Relaxed structures: P63/mcm Zr5Ge3(10-10) on I-42d CdGeAs2(110)

2 cells of Zr5Ge3(10-10) on 2 of CdGeAs2(110), with [1-210] along [1-10]; the film is strained by +4.5% and +0.7% in the plane and −1.9% along its normal. The learned potential PET-MAD placed the film on the substrate, for up to three pairs of terminations. DFT then relaxed up to 6 Å on each side of the interface, with the rest of the substrate held and the rest of the film rigid, and the same atoms of each slab alone.

The interface (44 As, 22 Cd, 46 Ge and 40 Zr atoms), relaxed in r2SCAN+rVV10:
152
Lattice="5.0494 6.7489 0 -9.0204 6.7489 0 0 0 50.4" pbc="T T F"
As -4.44 6.119 7.557
As 2.595 6.119 7.557
As -0.196 2.528 7.977
As -2.182 9.277 7.977
Cd -4.831 3.675 8.431
Cd 2.204 3.675 8.431
Ge -2.47 6.912 8.483
Ge 4.565 6.912 8.483
As -0.9 5.865 9.979
Cd -5.416 6.717 9.999
Cd 1.619 6.717 9.999
As -2.886 12.614 9.979
Ge -1.026 3.418 10.088
Ge -3.011 10.167 10.088
As -3.326 2.598 10.276
As -5.312 9.347 10.276
As 0.17 2.644 12.101
As -1.815 9.393 12.101
Cd 0.008 0.012 12.237
Ge 2.498 3.364 12.236
Cd -1.978 6.761 12.237
Ge 0.513 10.113 12.236
As -4.446 5.811 12.318
As 2.589 5.811 12.318
As -5.441 9.183 14.208
As 1.594 9.183 14.208
Cd -0.993 3.374 14.329
Ge -5.503 6.749 14.329
Ge 1.532 6.749 14.329
Cd -2.978 10.123 14.329
As -7.821 6.002 14.45
As -0.786 6.002 14.45
As -4.303 6.002 16.315
As 2.732 6.002 16.315
Ge 0 0 16.436
Cd -4.51 3.374 16.436
Cd 2.525 3.374 16.436
Ge -1.985 6.749 16.436
As 0.062 2.434 16.557
As -1.923 9.183 16.557
As -0.93 5.809 18.422
As -2.916 12.557 18.422
Ge -0.993 3.374 18.543
Cd -5.503 6.749 18.543
Cd 1.532 6.749 18.543
Ge -2.978 10.123 18.543
As -3.31 2.628 18.664
As -5.296 9.377 18.664
As 0.207 2.628 20.53
As -1.778 9.377 20.53
Cd 0 0 20.65
Ge -4.51 3.374 20.65
Ge 2.525 3.374 20.65
Cd -1.985 6.749 20.65
As -4.448 5.809 20.771
As 2.587 5.809 20.771
As -5.441 9.183 22.637
As 1.594 9.183 22.637
Cd -0.993 3.374 22.758
Ge -5.503 6.749 22.758
Ge 1.532 6.749 22.758
Cd -2.978 10.123 22.758
As -7.821 6.002 22.878
As -0.786 6.002 22.878
As 2.776 5.983 24.719
Cd 2.356 3.356 24.827
As -4.328 5.996 24.763
Ge -2.017 6.739 24.811
Ge -8.981 6.777 24.902
As -1.89 9.149 24.944
Cd 0.534 10.104 24.859
As -0.097 2.448 25.084
As -0.895 5.774 26.679
Cd 1.516 6.858 26.801
Ge -2.985 10.041 26.912
As -2.808 12.517 26.871
As -5.308 9.392 27.013
Cd -5.33 6.761 27.128
Ge -1.178 3.351 27.17
As -3.67 3.052 27.43
As -4.119 5.167 28.883
Cd -1.782 6.833 28.854
As 2.432 6.367 29.236
Cd -3.906 12.47 29.243
As -2.188 9.75 29.264
Ge -5.614 10.018 29.296
As -0.21 3.396 29.509
Ge 1.072 8.557 29.645
Zr -5.904 4.721 30.918
Zr -6.975 8.368 30.939
Zr -1.42 1.438 31.026
Zr -2.326 4.691 30.962
Zr 0.512 6.314 31.258
Zr -1.532 8.192 31.406
Zr -3.874 9.858 31.414
Zr 2.891 4.84 31.475
Ge -4.287 6.999 31.751
Ge -3.409 12.766 31.84
Ge 1.022 9.405 32.009
Ge 0.341 3.603 32.089
Ge -1.49 6.025 33.368
Ge 2.678 6.96 33.393
Ge -5.973 9.417 33.4
Ge -1.783 10.305 33.391
Zr -4.154 4.84 33.727
Zr -6.38 6.513 33.712
Zr 0.368 1.395 33.754
Zr -1.889 3.111 33.771
Zr -3.381 8.163 34.341
Zr -4.38 11.563 34.319
Zr 0.11 8.136 34.36
Zr 1.16 4.844 34.45
Ge -0.188 3.035 36.054
Ge -3.602 3.173 36.053
Zr -1.833 5.537 36.053
Ge -4.699 6.41 36.054
Ge -8.112 6.548 36.053
Zr 3.096 7.425 36.053
Zr -6.343 8.912 36.053
Zr -1.414 10.799 36.053
Zr 1.129 4.796 37.756
Zr -3.382 8.171 37.756
Zr 0.13 8.16 37.758
Zr -4.38 11.534 37.758
Zr 0.361 1.416 38.364
Zr -1.894 3.105 38.364
Zr -4.149 4.791 38.364
Zr -6.404 6.479 38.364
Ge -1.483 6.003 38.698
Ge 2.745 6.952 38.697
Ge -5.994 9.377 38.698
Ge -1.765 10.327 38.697
Ge 0.211 3.568 40.297
Ge -4.299 6.942 40.297
Ge 1.05 9.386 40.296
Ge -3.46 12.76 40.296
Zr 0.631 6.478 40.549
Zr -3.88 9.852 40.549
Zr 2.885 4.79 40.552
Zr -1.625 8.164 40.552
Zr -1.393 1.422 41.128
Zr -5.904 4.796 41.128
Zr -2.398 4.783 41.125
Zr -6.908 8.157 41.125
Zr 0.78 4.333 42.853
Ge -1.166 6.427 42.855
Ge 2.426 6.526 42.858
Zr -3.73 7.708 42.853
Zr 0.471 8.623 42.851
Ge -5.677 9.802 42.855
Ge -2.084 9.9 42.858
Zr -4.039 11.997 42.851

The strained slab of P63/mcm Zr5Ge3(10-10) alone (24 Ge and 40 Zr atoms), relaxed in r2SCAN+rVV10:
64
Lattice="5.0494 6.7489 0 -9.0204 6.7489 0 0 0 25.6" pbc="T T F"
Zr -1.474 1.295 6.957
Zr -5.984 4.67 6.957
Zr -2.321 4.866 6.957
Zr -6.831 8.24 6.957
Ge 0.215 3.554 7.234
Ge -4.295 6.928 7.233
Ge 1.04 9.356 7.238
Ge -3.47 12.73 7.238
Zr 2.883 4.767 7.368
Zr 0.628 6.454 7.367
Zr -1.628 8.142 7.368
Zr -3.883 9.829 7.367
Ge -1.45 6.028 9.275
Ge 2.705 6.881 9.275
Ge -5.96 9.403 9.275
Ge -1.805 10.255 9.275
Zr 0.358 1.393 9.499
Zr -1.896 3.081 9.499
Zr -4.152 4.767 9.499
Zr -6.407 6.455 9.499
Zr 1.08 4.708 10.066
Zr -3.43 8.083 10.066
Zr 0.175 8.2 10.066
Zr -4.336 11.575 10.066
Ge -0.19 3.011 11.867
Ge -3.604 3.148 11.866
Zr -1.835 5.512 11.865
Ge -4.701 6.385 11.867
Ge -8.114 6.523 11.866
Zr 3.094 7.4 11.866
Zr -6.345 8.887 11.865
Zr -1.416 10.775 11.866
Zr 1.126 4.772 13.569
Zr -3.384 8.146 13.569
Zr 0.128 8.135 13.57
Zr -4.382 11.509 13.57
Zr 0.359 1.392 14.177
Zr -1.896 3.08 14.177
Zr -4.152 4.766 14.177
Zr -6.406 6.455 14.177
Ge -1.486 5.978 14.511
Ge 2.743 6.928 14.51
Ge -5.996 9.353 14.511
Ge -1.767 10.302 14.51
Ge 0.209 3.543 16.11
Ge -4.301 6.918 16.11
Ge 1.048 9.361 16.108
Ge -3.462 12.735 16.108
Zr 2.883 4.765 16.364
Zr 0.628 6.453 16.362
Zr -1.627 8.139 16.364
Zr -3.882 9.828 16.362
Zr -1.396 1.397 16.94
Zr -5.906 4.771 16.94
Zr -2.4 4.758 16.937
Zr -6.91 8.133 16.937
Zr 0.778 4.308 18.666
Ge -1.168 6.403 18.668
Ge 2.424 6.501 18.671
Zr -3.733 7.683 18.666
Zr 0.469 8.598 18.663
Ge -5.679 9.777 18.668
Ge -2.086 9.875 18.671
Zr -4.041 11.972 18.663

The interface (44 As, 22 Cd, 46 Ge and 40 Zr atoms), relaxed in r2SCAN+rVV10:
152
Lattice="5.0494 6.7489 0 -9.0204 6.7489 0 0 0 48" pbc="T T F"
As -4.44 6.119 6.549
As 2.595 6.119 6.549
As -0.196 2.528 6.969
As -2.182 9.277 6.969
Cd -4.831 3.675 7.423
Cd 2.204 3.675 7.423
Ge -2.47 6.912 7.475
Ge 4.565 6.912 7.475
As -0.9 5.865 8.972
Cd -5.416 6.717 8.992
Cd 1.619 6.717 8.992
As -2.886 12.614 8.972
Ge -1.026 3.418 9.08
Ge -3.011 10.167 9.08
As -3.326 2.598 9.269
As -5.312 9.347 9.269
As 0.17 2.644 11.093
As -1.815 9.393 11.093
Cd 0.008 0.012 11.229
Ge 2.498 3.364 11.228
Cd -1.978 6.761 11.229
Ge 0.513 10.113 11.228
As -4.446 5.811 11.311
As 2.589 5.811 11.311
As -5.441 9.183 13.2
As 1.594 9.183 13.2
Cd -0.993 3.374 13.321
Ge -5.503 6.749 13.321
Ge 1.532 6.749 13.321
Cd -2.978 10.123 13.321
As -7.821 6.002 13.442
As -0.786 6.002 13.442
As -4.303 6.002 15.307
As 2.732 6.002 15.307
Ge 0 0 15.428
Cd -4.51 3.374 15.428
Cd 2.525 3.374 15.428
Ge -1.985 6.749 15.428
As 0.062 2.434 15.549
As -1.923 9.183 15.549
As -0.93 5.809 17.415
As -2.916 12.557 17.415
Ge -0.993 3.374 17.535
Cd -5.503 6.749 17.535
Cd 1.532 6.749 17.535
Ge -2.978 10.123 17.535
As -3.31 2.628 17.656
As -5.296 9.377 17.656
As 0.207 2.628 19.522
As -1.778 9.377 19.522
Cd 0 0 19.643
Ge -4.51 3.374 19.643
Ge 2.525 3.374 19.643
Cd -1.985 6.749 19.643
As -4.448 5.809 19.763
As 2.587 5.809 19.763
As -5.441 9.183 21.629
As 1.594 9.183 21.629
Cd -0.993 3.374 21.75
Ge -5.503 6.749 21.75
Ge 1.532 6.749 21.75
Cd -2.978 10.123 21.75
As -7.821 6.002 21.871
As -0.786 6.002 21.871
Cd 2.471 3.512 23.762
Ge -2.066 6.74 23.782
As 0.082 2.375 23.904
Cd -4.422 3.475 23.925
As -4.44 6.122 23.885
As 2.671 6.143 23.946
As -1.825 9.167 23.876
Ge -3.946 13.445 23.86
As -0.895 5.758 25.678
Ge -1.114 3.312 25.773
As -5.349 9.025 25.785
Ge -3.101 9.987 25.779
As -3.111 12.457 26.009
As -3.403 3.284 26.485
Cd 0.856 7.499 26.54
Cd 3.339 5.993 26.831
Cd -5.674 6.587 26.87
As -1.763 8.687 27.349
Ge 2.483 3.473 27.522
Cd -2.836 6.083 27.462
As 0.301 2.39 27.586
Ge 1.575 7.84 29.183
As -0.729 9.643 29.354
Zr -3.262 3.754 29.524
Zr 1.368 5.212 29.529
As 3.905 6.195 29.451
Ge -5.061 6.28 29.623
Zr -7.777 7.221 29.624
Zr -3.189 8.532 29.659
Ge -0.472 2.962 29.827
Ge -1.457 5.992 29.771
Ge -5.94 9.471 29.788
Zr -0.242 7.815 31.41
Zr 3.283 7.913 31.45
Zr -1.27 11.291 31.395
Zr -4.703 11.22 31.463
Zr -3.276 6.164 31.918
Zr 1.28 2.795 31.957
Zr -0.999 4.502 32.032
Zr -5.5 7.853 32.007
Ge -3.66 3.3 32.32
Ge 1.657 5.676 32.343
Ge -8.149 6.685 32.345
Ge -2.844 9.06 32.364
Ge -0.835 2.34 33.895
Ge -5.354 5.708 33.883
Ge -1.169 6.656 33.887
Ge -5.658 10.018 33.897
Zr 3.783 6.183 34.224
Zr 1.524 7.869 34.227
Zr -0.72 9.563 34.223
Zr -2.978 11.248 34.24
Zr -2.752 4.496 34.84
Zr 0.757 4.487 34.841
Zr -7.262 7.87 34.84
Zr -3.753 7.862 34.841
Zr -1.206 1.865 36.544
Zr -5.716 5.24 36.544
Ge 2.074 6.25 36.544
Zr -0.787 7.127 36.544
Ge 0.978 9.487 36.545
Ge -2.436 9.624 36.544
Zr -5.297 10.502 36.544
Ge -3.532 12.861 36.545
Zr -2.769 4.481 38.271
Zr 0.767 4.505 38.27
Zr -7.279 7.856 38.271
Zr -3.743 7.88 38.27
Zr 3.781 6.182 38.892
Zr 1.526 7.868 38.894
Zr -0.729 9.556 38.892
Zr -2.984 11.242 38.894
Ge -0.827 2.373 39.149
Ge -5.337 5.747 39.149
Ge -1.171 6.615 39.147
Ge -5.681 9.99 39.147
Ge 1.676 5.712 40.941
Ge -2.834 9.086 40.941
Ge -3.669 3.271 40.95
Ge -8.179 6.645 40.95
Zr 1.255 2.803 41.067
Zr -0.999 4.496 41.068
Zr -3.255 6.178 41.067
Zr -5.509 7.871 41.068
Zr -0.271 7.82 41.48
Zr 3.319 7.915 41.479
Zr -4.781 11.194 41.48
Zr -1.191 11.289 41.479

The strained slab of P63/mcm Zr5Ge3(10-10) alone (24 Ge and 40 Zr atoms), relaxed in r2SCAN+rVV10:
64
Lattice="5.0494 6.7489 0 -9.0204 6.7489 0 0 0 25.6" pbc="T T F"
Ge -0.557 2.752 6.893
Zr -3.113 4.038 6.905
Zr 1.075 4.933 6.906
Ge -5.067 6.127 6.893
Ge -1.48 6.218 6.892
Zr -7.623 7.413 6.905
Zr -3.436 8.307 6.906
Ge -5.99 9.593 6.892
Zr -0.255 7.855 8.641
Zr 3.268 7.863 8.642
Zr -4.766 11.23 8.642
Zr -1.242 11.238 8.642
Zr 1.237 2.798 9.198
Zr -1.018 4.485 9.198
Zr -3.273 6.173 9.197
Zr -5.529 7.86 9.198
Ge -3.695 3.258 9.475
Ge 1.658 5.712 9.476
Ge -8.206 6.633 9.475
Ge -2.852 9.087 9.476
Ge -0.871 2.33 11.087
Ge -5.381 5.704 11.087
Ge -1.165 6.64 11.088
Ge -5.675 10.014 11.088
Zr 3.761 6.173 11.42
Zr 1.507 7.861 11.42
Zr -0.749 9.547 11.42
Zr -3.003 11.235 11.42
Zr -2.773 4.488 12.031
Zr 0.736 4.48 12.032
Zr -7.283 7.863 12.031
Zr -3.774 7.854 12.032
Zr -1.226 1.858 13.735
Zr -5.736 5.232 13.735
Ge 2.054 6.243 13.736
Zr -0.807 7.12 13.736
Ge 0.958 9.479 13.737
Ge -2.456 9.617 13.736
Zr -5.317 10.494 13.736
Ge -3.553 12.854 13.737
Zr -2.789 4.474 15.463
Zr 0.747 4.498 15.462
Zr -7.3 7.848 15.463
Zr -3.763 7.872 15.462
Zr 3.761 6.175 16.083
Zr 1.505 7.86 16.086
Zr -0.749 9.549 16.083
Zr -3.005 11.234 16.086
Ge -0.848 2.365 16.341
Ge -5.358 5.74 16.341
Ge -1.192 6.608 16.339
Ge -5.702 9.982 16.339
Ge -3.689 3.263 18.142
Ge 1.656 5.704 18.132
Ge -8.2 6.638 18.142
Ge -2.855 9.079 18.132
Zr 1.235 2.796 18.259
Zr -1.019 4.489 18.26
Zr -3.276 6.17 18.259
Zr -5.53 7.863 18.26
Zr -0.292 7.812 18.671
Zr 3.299 7.907 18.671
Zr -4.802 11.187 18.671
Zr -1.212 11.282 18.671

The interface (44 As, 22 Cd, 46 Ge and 40 Zr atoms), relaxed in r2SCAN+rVV10:
152
Lattice="5.0494 6.7489 0 -9.0204 6.7489 0 0 0 50.4" pbc="T T F"
As -4.44 6.119 7.485
As 2.595 6.119 7.485
As -0.196 2.528 7.904
As -2.182 9.277 7.904
Cd -4.831 3.675 8.359
Cd 2.204 3.675 8.359
Ge -2.47 6.912 8.411
Ge 4.565 6.912 8.411
As -0.9 5.865 9.907
Cd -5.416 6.717 9.927
Cd 1.619 6.717 9.927
As -2.886 12.614 9.907
Ge -1.026 3.418 10.016
Ge -3.011 10.167 10.016
As -3.326 2.598 10.204
As -5.312 9.347 10.204
As 0.17 2.644 12.028
As -1.815 9.393 12.028
Cd 0.008 0.012 12.165
Ge 2.498 3.364 12.164
As -4.446 5.811 12.246
As 2.589 5.811 12.246
Cd -1.978 6.761 12.165
Ge 0.513 10.113 12.164
As -5.441 9.183 14.136
As 1.594 9.183 14.136
Cd -0.993 3.374 14.257
Ge -5.503 6.749 14.257
Ge 1.532 6.749 14.257
Cd -2.978 10.123 14.257
As -7.821 6.002 14.377
As -0.786 6.002 14.377
As -4.303 6.002 16.243
As 2.732 6.002 16.243
Ge 0 0 16.364
Cd -4.51 3.374 16.364
Cd 2.525 3.374 16.364
Ge -1.985 6.749 16.364
As 0.062 2.434 16.485
As -1.923 9.183 16.485
As -0.93 5.809 18.35
As -2.916 12.557 18.35
Ge -0.993 3.374 18.471
Cd -5.503 6.749 18.471
Cd 1.532 6.749 18.471
Ge -2.978 10.123 18.471
As -3.31 2.628 18.592
As -5.296 9.377 18.592
As 0.207 2.628 20.457
As -1.778 9.377 20.457
Cd 0 0 20.578
Ge -4.51 3.374 20.578
Ge 2.525 3.374 20.578
Cd -1.985 6.749 20.578
As -4.448 5.809 20.699
As 2.587 5.809 20.699
As -5.441 9.183 22.565
As 1.594 9.183 22.565
Cd -0.993 3.374 22.685
Ge -5.503 6.749 22.685
Ge 1.532 6.749 22.685
Cd -2.978 10.123 22.685
As -7.821 6.002 22.806
As -0.786 6.002 22.806
As 2.813 5.921 24.619
Cd 2.379 3.316 24.708
Ge -2.042 6.817 24.719
Cd -4.405 3.421 24.826
As -4.369 6.077 24.763
Ge -8.979 6.764 24.787
As -0.057 2.445 24.97
As -1.872 9.237 24.973
As -0.731 5.889 26.501
Cd 1.75 6.924 26.744
As -5.425 9.03 26.809
As -3.024 12.469 26.82
Ge -3.201 10.014 26.892
Ge -1.069 3.476 26.999
As -3.377 2.751 27.155
Cd -5.448 6.319 27.371
Cd -1.076 7.509 28.498
As 0.425 2.491 28.802
Cd 4.621 6.676 28.831
Ge -6.173 10.13 28.79
Ge -4.628 4.204 28.949
As 1.874 5.976 29.295
As -2.709 9.561 29.332
As -2.444 5.225 29.518
Ge 0.235 8.55 30.842
Ge -0.798 2.757 30.93
Ge -5.323 6.323 30.872
Ge -4.273 11.965 31.008
Zr -0.285 5.732 31.126
Zr -2.569 7.413 31.131
Zr -4.829 9.083 31.134
Zr 1.85 3.889 31.16
Zr 2.728 7.295 31.613
Zr -1.723 10.79 31.578
Zr -3.367 4.005 31.755
Zr -7.837 7.338 31.861
Ge 1.435 5.663 33.449
Ge -3.054 9.078 33.434
Zr -0.328 3.319 33.493
Ge -1.999 5.763 33.454
Zr -4.812 6.704 33.498
Zr -0.244 8.155 33.459
Ge -6.508 9.139 33.491
Zr -4.767 11.49 33.507
Zr 2.772 7.435 35.129
Zr -1.747 10.823 35.141
Zr -3.294 4.032 35.193
Zr -7.797 7.408 35.205
Zr 1.989 4.051 35.782
Zr -0.266 5.739 35.782
Zr -2.521 7.425 35.782
Zr -4.776 9.114 35.782
Ge -0.681 2.834 36.125
Ge -5.191 6.208 36.125
Ge 0.147 8.645 36.126
Ge -4.363 12.019 36.126
Ge -2.378 5.269 37.662
Ge 1.843 6.209 37.663
Ge -6.888 8.643 37.662
Ge -2.667 9.584 37.663
Zr -0.538 0.676 38.008
Zr -2.791 2.365 38.005
Zr -5.048 4.05 38.008
Zr -7.301 5.739 38.005
Zr 0.237 4.065 38.612
Zr -4.273 7.44 38.612
Zr -0.773 7.413 38.615
Zr -5.283 10.787 38.615
Ge -1.064 2.323 40.33
Zr -2.729 4.8 40.3
Ge -5.574 5.698 40.33
Zr 2.197 6.68 40.301
Zr -7.239 8.175 40.3
Ge 0.531 9.151 40.331
Zr -2.313 10.055 40.301
Ge -3.979 12.526 40.331
Zr 0.231 4.058 42.077
Zr -4.279 7.433 42.077
Zr -0.772 7.42 42.08
Zr -5.282 10.794 42.08
Zr -0.541 0.675 42.59
Zr -2.79 2.363 42.594
Zr -5.051 4.05 42.59
Zr -7.3 5.737 42.594
Ge -2.382 5.261 42.957
Ge 1.847 6.212 42.956
Ge -6.893 8.636 42.957
Ge -2.663 9.586 42.956

The strained slab of P63/mcm Zr5Ge3(10-10) alone (24 Ge and 40 Zr atoms), relaxed in r2SCAN+rVV10:
64
Lattice="5.0494 6.7489 0 -9.0204 6.7489 0 0 0 25.6" pbc="T T F"
Ge -0.643 2.842 6.731
Ge -5.153 6.216 6.731
Ge 0.155 8.609 6.731
Ge -4.355 11.984 6.731
Zr 2.011 4.039 7.117
Zr -0.244 5.726 7.116
Zr -2.499 7.413 7.117
Zr -4.754 9.1 7.116
Zr -3.291 4.003 7.623
Zr -7.802 7.378 7.623
Zr 2.803 7.448 7.625
Zr -1.707 10.822 7.624
Zr -0.268 3.343 9.389
Ge -1.989 5.743 9.37
Ge 1.501 5.708 9.371
Zr -4.778 6.718 9.389
Zr -0.221 8.108 9.39
Ge -6.5 9.117 9.37
Ge -3.009 9.083 9.37
Zr -4.731 11.483 9.39
Zr -3.284 4.014 11.09
Zr -7.794 7.389 11.09
Zr 2.794 7.438 11.091
Zr -1.716 10.813 11.09
Zr 2.011 4.038 11.69
Zr -0.244 5.726 11.689
Zr -2.499 7.412 11.69
Zr -4.754 9.101 11.689
Ge -0.659 2.821 12.033
Ge -5.169 6.196 12.033
Ge 0.169 8.632 12.033
Ge -4.341 12.006 12.033
Ge -2.356 5.256 13.569
Ge 1.865 6.196 13.57
Ge -6.866 8.63 13.569
Ge -2.645 9.571 13.57
Zr -0.516 0.663 13.915
Zr -2.769 2.352 13.913
Zr -5.026 4.037 13.915
Zr -7.28 5.727 13.913
Zr 0.259 4.052 14.52
Zr -4.252 7.427 14.52
Zr -0.751 7.4 14.522
Zr -5.261 10.775 14.522
Ge -1.042 2.31 16.237
Zr -2.707 4.787 16.207
Ge -5.552 5.685 16.237
Zr 2.219 6.667 16.208
Zr -7.217 8.162 16.207
Ge 0.553 9.139 16.239
Zr -2.291 10.042 16.208
Ge -3.957 12.513 16.239
Zr 0.253 4.045 17.985
Zr -4.257 7.42 17.985
Zr -0.75 7.407 17.988
Zr -5.26 10.781 17.988
Zr -0.519 0.662 18.497
Zr -2.768 2.35 18.501
Zr -5.029 4.037 18.497
Zr -7.278 5.724 18.501
Ge -2.361 5.249 18.864
Ge 1.869 6.199 18.864
Ge -6.871 8.623 18.864
Ge -2.641 9.573 18.864
